Relaxed crystal structures

RbSeBr3 (P21/m), relaxed in r2SCAN+rVV10:
{"group": "P2_1/m", "cell": {"a": 5.172, "b": 8.56, "c": 7.666, "beta": 97.61}, "sites": [["Rb", "2e", 0.2158, 0.25, 0.6605], ["Se", "2a", 0, 0, 0], ["Br", "2e", 0.7487, 0.25, 0.0796], ["Br", "4f", 0.2806, 0.4911, 0.3068]]}

RbAuBr3 (C2/m), relaxed in PBE0:
{"group": "I2/m", "cell": {"a": 9.014, "b": 7.33, "c": 11.769, "beta": 107.4}, "sites": [["Rb", "4i", 0.5187, 0, 0.2788], ["Au", "2a", 0, 0, 0], ["Au", "2c", 0.5, 0.5, 0], ["Br", "8j", 0.2011, 0.2352, 0.0548], ["Br", "4i", 0.9094, 0, 0.2852]]}

Rb2SbBr6 (Fm-3m), relaxed in r2SCAN+rVV10:
{"group": "Fm-3m", "cell": {"a": 10.608}, "sites": [["Rb", "8c", 0.25, 0.25, 0.25], ["Sb", "4a", 0, 0, 0], ["Br", "24e", 0.2525, 0, 0]]}

Rb2PtBr5 (P4/mmm), relaxed in r2SCAN+rVV10:
{"group": "P4/mmm", "cell": {"a": 7.22, "c": 10.572}, "sites": [["Rb", "4i", 0, 0.5, 0.2537], ["Pt", "1a", 0, 0, 0], ["Pt", "1b", 0, 0, 0.5], ["Br", "2g", 0, 0, 0.2421], ["Br", "4j", 0.2434, 0.2434, 0], ["Br", "4k", 0.2424, 0.2424, 0.5]]}

Rb2PtBr5 (P4/mmm), relaxed in r2SCAN+rVV10:
{"group": "P4/mmm", "cell": {"a": 7.223, "c": 5.266}, "sites": [["Rb", "2e", 0, 0.5, 0.5], ["Pt", "1a", 0, 0, 0], ["Br", "1b", 0, 0, 0.5], ["Br", "4j", 0.2428, 0.2428, 0]]}

Rb2PtBr5 (I4/mmm), relaxed in r2SCAN:
{"group": "I4/mmm", "cell": {"a": 10.375, "c": 10.709}, "sites": [["Rb", "8f", 0.25, 0.25, 0.25], ["Pt", "2a", 0, 0, 0], ["Pt", "2b", 0, 0, 0.5], ["Br", "4e", 0, 0, 0.2382], ["Br", "8i", 0.24, 0, 0], ["Br", "8j", 0.2612, 0.5, 0]]}

RbAgBr3 (C2/m), relaxed in r2SCAN+rVV10:
{"group": "I2/m", "cell": {"a": 7.541, "b": 7.513, "c": 10.718, "beta": 90.38}, "sites": [["Rb", "4i", 0.4999, 0, 0.2502], ["Ag", "2a", 0, 0, 0], ["Ag", "2c", 0.5, 0.5, 0], ["Br", "8j", 0.2449, 0.2453, 0.0085], ["Br", "4i", 0.9831, 0, 0.2597]]}
